Relaxed surfaces of V3CoNi2Si3 (P21/c)

Miller indices refer to the conventional cell with roughly a = 10.9 Å, b = 6.8 Å, c = 5.9 Å, beta = 90.1°. A slab's termination, or an adsorbate's site, needn't be the most stable one. Unless it was free, the lattice is the bulk crystal's, which may come from another functional.

A (001) slab (8 Co, 16 Ni, 24 Si and 24 V atoms, net moment 0.7 μB), relaxed in r2SCAN with the first 30 atoms held:
72
Lattice="6.8128 0 0 0 10.8287 0 0 0 25.6708" pbc="T T F"
V 4.643 0.889 10.539
V 4.596 4.503 10.543
V 4.615 8.141 10.532
Co 0.415 0.904 11.244
Ni 0.401 4.521 11.254
Ni 0.412 8.12 11.253
Si 5.986 2.693 11.765
Si 5.955 6.323 11.761
Si 5.977 9.941 11.754
Si 2.57 0.89 11.975
Si 2.549 4.508 11.969
Si 2.58 8.138 11.964
Ni 3.819 2.711 12.477
Ni 3.808 6.31 12.475
Co 3.822 9.927 12.485
V 1.209 2.69 13.197
V 1.19 6.328 13.186
V 1.237 9.942 13.19
V 5.576 0.892 13.492
V 5.623 4.506 13.496
V 5.604 8.144 13.485
Co 2.991 0.907 14.197
Ni 3.005 4.524 14.207
Ni 2.994 8.123 14.206
Si 4.233 2.696 14.718
Si 4.264 6.325 14.714
Si 4.243 9.943 14.707
Si 0.836 0.893 14.928
Si 0.858 4.511 14.922
Si 0.826 8.141 14.917
V 1.413 2.654 7.422
V 1.353 6.314 7.411
V 1.423 9.985 7.399
V 5.642 0.875 7.725
V 5.697 4.518 7.68
V 5.68 8.14 7.676
Co 3.027 0.895 8.402
Ni 3.026 4.527 8.407
Ni 3.016 8.116 8.398
Si 4.214 2.707 8.649
Si 4.238 6.325 8.638
Si 4.221 9.919 8.672
Si 0.901 4.502 9.037
Si 0.88 8.146 9.026
Si 0.872 0.887 9.064
Ni 6.401 2.713 9.512
Ni 6.412 6.316 9.517
Co 6.404 9.919 9.519
V 2.222 2.692 10.274
V 2.23 6.327 10.265
V 2.197 9.933 10.271
Ni 6.397 2.715 15.406
Ni 6.412 6.315 15.407
Co 6.405 9.93 15.426
V 2.159 2.686 16.199
V 2.185 6.313 16.191
V 2.148 9.953 16.219
V 4.645 0.856 16.516
V 4.613 4.506 16.49
V 4.643 8.183 16.506
Co 0.389 0.937 17.067
Ni 0.39 4.527 17.089
Ni 0.394 8.098 17.085
Si 6.052 2.705 17.694
Si 6.02 6.319 17.687
Si 6.158 9.947 17.701
Si 2.5 4.507 17.935
Si 2.411 0.923 18.001
Si 2.474 8.121 17.95
Ni 3.824 2.675 18.129
Ni 3.817 6.336 18.14
Co 3.845 9.962 18.093

A (210) slab (12 Co, 24 Ni, 36 Si and 36 V atoms, net moment 0.4 μB), relaxed in r2SCAN with the first 44 atoms held:
108
Lattice="5.9059 0 0 -0.0092 17.4045 0 0 0 28.0401" pbc="T T F"
V 3.095 6.059 11.519
V 2.794 9.067 11.59
Si 1.37 15.083 11.729
Co 2.096 3.554 11.807
Ni 5.035 15.396 12.001
Si 4.318 3.875 12.08
V 5.747 9.871 12.229
V 0.15 12.867 12.283
Si 1.588 1.459 12.431
Ni 0.862 7.342 12.511
Co 3.81 1.78 12.705
Si 4.527 7.655 12.782
V 3.103 13.671 12.921
V 2.802 16.679 12.992
Si 1.365 5.232 13.159
Ni 2.083 11.127 13.205
Co 5.049 5.571 13.409
Si 4.322 11.476 13.5
V 5.764 0.048 13.608
V 0.152 3.082 13.721
Si 1.574 9.028 13.873
Ni 0.861 14.906 13.925
Ni 3.815 9.363 14.117
Si 4.528 15.272 14.198
V 3.105 3.812 14.301
V 2.801 6.855 14.449
Ni 2.091 1.304 14.633
Si 1.369 12.8 14.552
Ni 5.036 13.166 14.825
Si 4.332 1.639 14.877
V 5.754 7.585 15.029
V 0.142 10.619 15.142
Co 0.857 5.096 15.341
Si 1.575 16.596 15.25
Ni 3.814 16.944 15.545
Si 4.541 5.435 15.591
V 3.095 11.393 15.758
V 2.794 14.4 15.829
Si 1.379 3.012 15.968
Co 2.096 8.887 16.045
Ni 5.044 3.325 16.239
Si 4.318 9.208 16.319
V 0.159 0.796 16.521
V 5.747 15.204 16.467
V 3.124 0.532 7.642
Co 2.18 15.502 7.708
Si 4.44 15.839 7.765
Si 1.553 13.387 8.121
V 5.793 4.443 8.27
Ni 0.838 1.95 8.388
Si 4.512 2.35 8.503
Co 3.813 13.797 8.509
V 3.074 8.313 8.928
V 2.776 11.316 8.945
Si 1.218 17.211 8.866
Ni 2.144 5.783 9.097
Co 4.987 0.198 9.168
Si 4.363 6.177 9.232
V 5.799 12.121 9.47
V 0.137 15.03 9.477
Si 1.721 3.63 9.567
Ni 0.932 9.63 9.704
Ni 3.871 4.019 9.917
Si 4.619 9.948 9.862
V 3.077 15.859 9.989
V 2.788 1.426 10.166
Si 1.265 7.458 10.262
Ni 2.088 13.37 10.418
Ni 5.022 7.85 10.617
Si 4.309 13.709 10.683
V 5.757 2.253 10.767
V 0.175 5.245 10.873
Si 1.577 11.273 11.069
Co 0.846 17.159 11.098
Ni 3.834 11.592 11.303
Si 4.539 0.09 11.352
Si 1.581 6.798 16.664
Ni 0.887 12.688 16.744
Co 3.809 7.121 16.966
Si 4.527 12.987 16.96
V 3.138 1.639 17.192
V 2.816 4.614 17.263
Si 1.356 10.562 17.351
Ni 2.063 16.437 17.424
Co 5.065 10.924 17.626
Si 4.212 16.822 17.794
V 5.727 5.478 17.89
V 0.144 8.433 18.01
Ni 0.915 2.86 18.126
Si 1.669 14.329 18.186
Ni 3.888 14.645 18.334
Si 4.68 3.269 18.51
V 3.106 9.268 18.552
V 2.853 12.155 18.584
Si 1.412 0.697 18.814
Ni 5.102 1.108 18.943
Ni 2.04 6.706 18.851
V 5.715 12.953 19.079
V 0.114 15.957 19.117
Si 4.187 7.089 19.207
Si 1.524 4.542 19.533
Co 0.888 10.481 19.52
Ni 3.767 4.937 19.667
V 2.818 2.458 19.778
Si 4.545 10.887 19.905
Si 1.467 8.439 20.272
Ni 5.122 8.772 20.339
V 0.152 6.321 20.482
